Relaxed surfaces of BiAs3O9 (P-3m1)

Miller indices refer to the conventional cell with roughly a = 8.3 Å, c = 5.0 Å. A slab's termination, or an adsorbate's site, needn't be the most stable one. Unless it was free, the lattice is the bulk crystal's, which may come from another functional.

A (11-21) slab (24 As, 8 Bi and 72 O atoms), relaxed in r2SCAN:
104
Lattice="9.8737 0 0 -0.9384 9.829 0 0 0 26.4113" pbc="T T F"
O 2.263 6.813 7.041
O 2.22 4.049 7.329
O 5.706 0.581 7.409
O 6.748 2.965 7.484
O 8.575 7.228 7.502
O -0.539 9.717 7.658
O 3.549 1.783 7.907
O 6.329 8.382 7.928
As 1.663 5.606 8.011
As 5.32 2.234 8.084
O -0.02 5.103 8.105
As 8.032 8.783 8.247
Bi 1.62 8.934 8.17
Bi 8.734 2.625 8.326
O 4.605 3.764 8.673
O 8.109 0.57 8.832
As 2.886 3.239 8.793
As 5.442 9.631 8.864
As 9.016 6.478 9.055
O 0.916 7.089 9.129
O 1.297 2.363 9.224
O 3.836 8.718 9.226
O 7.559 5.44 9.3
O 2.39 4.959 9.52
O 5.807 1.507 9.62
O 8.443 8.058 9.78
O 2.209 0.038 10.359
O 8.342 3.212 10.435
O 3.206 2.672 10.548
O 4.751 6.522 10.491
O 5.791 9.083 10.53
O -0.432 5.752 10.711
As 1.639 1.749 10.933
As 4.299 8.2 10.938
As 7.825 4.934 10.997
O -0.055 1.172 11.222
O 6.098 4.34 11.314
O 2.532 7.72 11.341
Bi 1.693 5.517 11.68
Bi 5.237 2.176 11.754
O 0.934 3.252 11.784
O 3.63 9.716 11.83
O 7.197 6.376 11.864
As 5.472 5.954 12.039
As 9.119 2.549 12.117
As 1.844 9.289 12.075
O 2.406 1.168 12.46
O 7.483 1.792 12.525
O 8.543 4.247 12.55
O 3.909 5.137 12.553
O 4.981 7.641 12.56
O 0.301 8.508 12.555
O 9.423 2.189 13.856
O 4.743 3.056 13.852
O 5.815 5.56 13.858
O 1.182 6.45 13.861
O 2.241 8.905 13.886
O 7.318 9.529 13.951
As 7.88 1.408 14.336
As 0.605 8.148 14.294
As 4.252 4.743 14.372
O 2.527 4.321 14.547
O 6.095 0.98 14.582
O 8.79 7.445 14.627
Bi 8.031 5.179 14.731
Bi 4.487 8.521 14.657
O 7.193 2.977 15.07
O 3.626 6.356 15.098
O -0.095 9.525 15.189
As 1.899 5.762 15.415
As 5.425 2.497 15.474
As 8.085 8.948 15.478
O 0.283 4.945 15.7
O 3.933 1.613 15.882
O 4.973 4.175 15.92
O 6.518 8.024 15.864
O 1.382 7.485 15.976
O 8.454 0.83 16.052
O 1.281 2.639 16.631
O 3.917 9.19 16.792
O 7.334 5.738 16.892
O 2.165 5.257 17.111
O 5.888 1.979 17.186
O 8.427 8.334 17.187
O 8.808 3.608 17.282
As 0.708 4.218 17.357
As 4.282 1.065 17.548
O 2.553 0.298 17.579
As 6.838 7.457 17.618
O 5.119 6.933 17.738
Bi 0.99 8.071 18.085
Bi 8.104 1.763 18.241
As 1.692 1.914 18.164
O -0.13 5.594 18.306
As 4.404 8.463 18.327
As 8.061 5.091 18.401
O 3.396 2.314 18.484
O 6.175 8.913 18.504
O 0.389 0.979 18.753
O 1.149 3.469 18.909
O 2.976 7.732 18.928
O 4.957 0.287 19.002
O 7.504 6.648 19.082
O 7.461 3.884 19.37

A (01-11) slab (18 As, 6 Bi and 54 O atoms), relaxed in r2SCAN:
78
Lattice="8.4362 0 0 -4.2181 8.9273 0 0 0 28.0976" pbc="T T F"
O 0 6.727 7.87
O -1.691 4.901 8.591
O 1.691 4.901 8.591
O 4.218 4.377 8.782
O -1.833 8.192 8.983
O 1.833 8.192 8.983
As -1.311 6.552 9.103
As 1.311 6.552 9.103
Bi 4.218 0.739 9.24
O 2.631 2.509 9.833
O 5.806 2.509 9.833
As 2.831 4.387 9.914
As 5.605 4.387 9.914
O 0 2.187 10.05
O -2.74 6.226 10.243
O 2.74 6.226 10.243
O 0 6.494 10.296
Bi 4.218 7.956 10.519
O 4.218 4.308 11.149
As 1.376 2.418 11.191
As 7.06 2.418 11.191
O -1.6 4.171 11.203
O 1.6 4.171 11.203
O 1.59 0.59 11.345
O 6.846 0.59 11.345
O 4.218 0.394 11.406
O 0 2.507 12.408
O 2.586 2.252 12.639
O 5.85 2.252 12.639
As 2.808 0.426 12.708
As 5.628 0.426 12.708
O -1.601 7.581 12.697
O 1.601 7.581 12.697
O 4.218 7.328 12.851
Bi 4.218 3.824 13.381
O 4.218 0.601 13.79
O 2.649 5.521 14.016
O 5.788 5.521 14.016
As -2.76 7.371 14.049
As 2.76 7.371 14.049
O 1.57 0.293 14.082
O 6.867 0.293 14.082
O 0 5.213 14.308
Bi 0 1.99 14.717
O 4.218 7.413 15.247
As -1.41 5.387 15.39
As 1.41 5.387 15.39
O -1.601 7.16 15.401
O 1.601 7.16 15.401
O -1.632 3.562 15.459
O 1.632 3.562 15.459
O 4.218 3.307 15.69
O 0 5.42 16.692
O 2.628 5.224 16.752
O 5.808 5.224 16.752
O 0 1.506 16.948
O 2.618 1.642 16.894
O 5.818 1.642 16.894
As 2.842 3.396 16.907
As 5.594 3.396 16.907
Bi 4.218 6.785 17.578
O 0 8.247 17.801
O -2.74 8.515 17.855
O 2.74 8.515 17.855
O 4.218 3.627 18.048
As 1.387 1.427 18.184
As 7.049 1.427 18.184
O 1.587 3.305 18.265
O 6.849 3.305 18.265
Bi 0 5.074 18.858
As -1.311 8.189 18.994
As 1.311 8.189 18.994
O -1.833 6.549 19.115
O 1.833 6.549 19.115
O 0 1.437 19.315
O 2.527 0.912 19.506
O 5.909 0.912 19.506
O 0 8.014 20.228

A (20-21) slab (24 As, 8 Bi and 72 O atoms), relaxed in r2SCAN:
104
Lattice="8.4362 0 0 4.2181 12.5958 0 0 0 25.6243" pbc="T T F"
O 4.218 12.267 6.822
O 2.568 1.762 6.954
O 5.868 1.762 6.954
As 1.368 0.685 7.505
As 7.068 0.685 7.505
O 6.631 11.769 7.513
O 10.242 11.769 7.513
O 5.997 7.733 7.562
O 10.875 7.733 7.562
O 8.436 1.863 7.669
Bi 4.218 9.31 7.973
O 4.218 5.527 8.118
Bi 4.218 2.331 8.292
O 6.779 5.142 8.461
O 10.093 5.142 8.461
As 2.8 6.487 8.606
As 5.636 6.487 8.606
O 8.436 10.568 9.127
O 4.218 0.364 9.247
O 1.579 0.55 9.259
O 6.857 0.55 9.259
O 4.218 7.673 9.35
As 7.021 11.648 9.263
As 9.852 11.648 9.263
O 5.714 10.325 9.51
O 11.159 10.325 9.51
O 8.436 3.615 10.043
As 7.065 4.824 10.245
As 9.808 4.824 10.245
O 2.538 6.271 10.349
O 5.898 6.271 10.349
O 2.596 3.478 10.375
O 5.84 3.478 10.375
O 8.436 5.956 10.458
Bi 8.436 1.322 10.873
O 6.863 11.738 11.056
O 10.01 11.738 11.056
O 4.218 9.322 11.446
As 5.686 10.439 11.385
As 11.187 10.439 11.385
O 4.218 11.639 11.471
O 6.808 9.068 11.601
O 10.064 9.068 11.601
Bi 4.218 7.051 11.904
O 4.218 2.253 12.077
O 6.882 4.709 12.096
O 9.99 4.709 12.096
As 2.848 3.387 12.229
As 5.588 3.387 12.229
O 4.218 4.632 12.302
O 1.633 1.96 12.392
O 6.804 1.96 12.392
O 5.851 10.518 13.232
O 11.022 10.518 13.232
O 8.436 7.847 13.323
As 7.067 9.092 13.395
As 9.806 9.092 13.395
O 2.664 7.769 13.529
O 5.772 7.769 13.529
O 8.436 10.225 13.548
Bi 8.436 5.428 13.72
O 2.59 3.41 14.023
O 5.846 3.41 14.023
O 8.436 0.84 14.154
As 1.468 2.04 14.24
As 6.969 2.04 14.24
O 8.436 3.157 14.178
O 2.645 0.74 14.568
O 5.791 0.74 14.568
Bi 4.218 11.157 14.751
O 4.218 6.523 15.166
O 6.814 9 15.25
O 10.058 9 15.25
O 6.756 6.208 15.275
O 10.117 6.208 15.275
As 2.847 7.655 15.379
As 5.59 7.655 15.379
O 4.218 8.864 15.581
O 1.496 2.153 16.115
O 6.94 2.153 16.115
O 8.436 4.806 16.274
As 2.803 0.831 16.361
As 5.633 0.831 16.361
O 5.797 11.929 16.366
O 11.075 11.929 16.366
O 8.436 12.115 16.378
O 4.218 1.911 16.497
As 7.018 5.992 17.019
As 9.855 5.992 17.019
O 2.561 7.337 17.164
O 5.875 7.337 17.164
Bi 8.436 10.148 17.333
O 8.436 6.951 17.506
Bi 8.436 3.168 17.651
O 4.218 10.616 17.955
O 2.413 0.709 18.111
O 6.024 0.709 18.111
O 1.779 4.746 18.062
O 6.657 4.746 18.062
As 5.586 11.794 18.119
As 11.286 11.794 18.119
O 6.786 10.716 18.67
O 10.086 10.716 18.67
O 8.436 0.212 18.802

A (10-11) slab (18 As, 6 Bi and 54 O atoms), relaxed in r2SCAN:
78
Lattice="8.4362 0 0 4.2181 8.9273 0 0 0 26.6872" pbc="T T F"
O 8.436 6.052 7.247
O 2.521 5.314 7.591
O 5.915 5.314 7.591
O 6.036 7.957 8.113
O 10.836 7.957 8.113
As 7.034 6.584 8.249
As 9.839 6.584 8.249
O 4.218 3.453 8.645
Bi 4.218 0.91 8.69
O 1.64 3.106 8.87
O 6.796 3.106 8.87
O 8.436 7.652 8.955
As 2.781 4.485 9.16
As 5.655 4.485 9.16
Bi 4.218 7.924 9.632
O 4.218 5.542 9.758
O 6.842 5.747 9.767
O 10.03 5.747 9.767
O 8.436 1.345 10.006
O 2.679 1.07 10.214
O 5.758 1.07 10.214
As 1.388 2.489 10.526
As 7.048 2.489 10.526
O 2.693 3.731 10.904
O 5.743 3.731 10.904
O 8.436 3.473 11.087
O 8.436 8.296 11.532
O 5.775 8.052 11.603
O 11.097 8.052 11.603
As 2.83 0.381 12.008
As 5.606 0.381 12.008
O 1.624 1.77 12.202
O 6.812 1.77 12.202
O 4.218 1.552 12.454
Bi 4.218 3.91 12.61
O 4.218 6.317 12.824
O 6.778 6.008 13.016
O 10.094 6.008 13.016
As 5.646 7.371 13.344
As 11.226 7.371 13.344
O 6.778 8.733 13.671
O 10.094 8.733 13.671
O 4.218 8.424 13.864
Bi 8.436 1.903 14.077
O 8.436 4.262 14.233
O 2.594 4.044 14.485
O 5.842 4.044 14.485
As 7.048 5.432 14.679
As 9.824 5.432 14.679
O 5.775 6.689 15.084
O 11.097 6.689 15.084
O 8.436 6.445 15.155
O 4.218 2.341 15.601
O 1.525 2.083 15.783
O 6.912 2.083 15.783
As 2.83 3.325 16.161
As 5.606 3.325 16.161
O 6.897 4.743 16.473
O 9.976 4.743 16.473
O 4.218 4.469 16.682
O 2.624 0.066 16.921
O 5.812 0.066 16.921
O 8.436 0.272 16.93
Bi 4.218 6.817 17.055
As 1.437 1.329 17.527
As 6.999 1.329 17.527
O 8.436 7.089 17.733
O 2.578 2.708 17.817
O 5.858 2.708 17.817
O 8.436 2.36 18.042
Bi 8.436 4.903 17.998
As 7.034 8.157 18.438
As 9.839 8.157 18.438
O 6.036 6.784 18.574
O 10.836 6.784 18.574
O 1.697 0.5 19.096
O 6.739 0.5 19.096
O 8.436 8.689 19.44
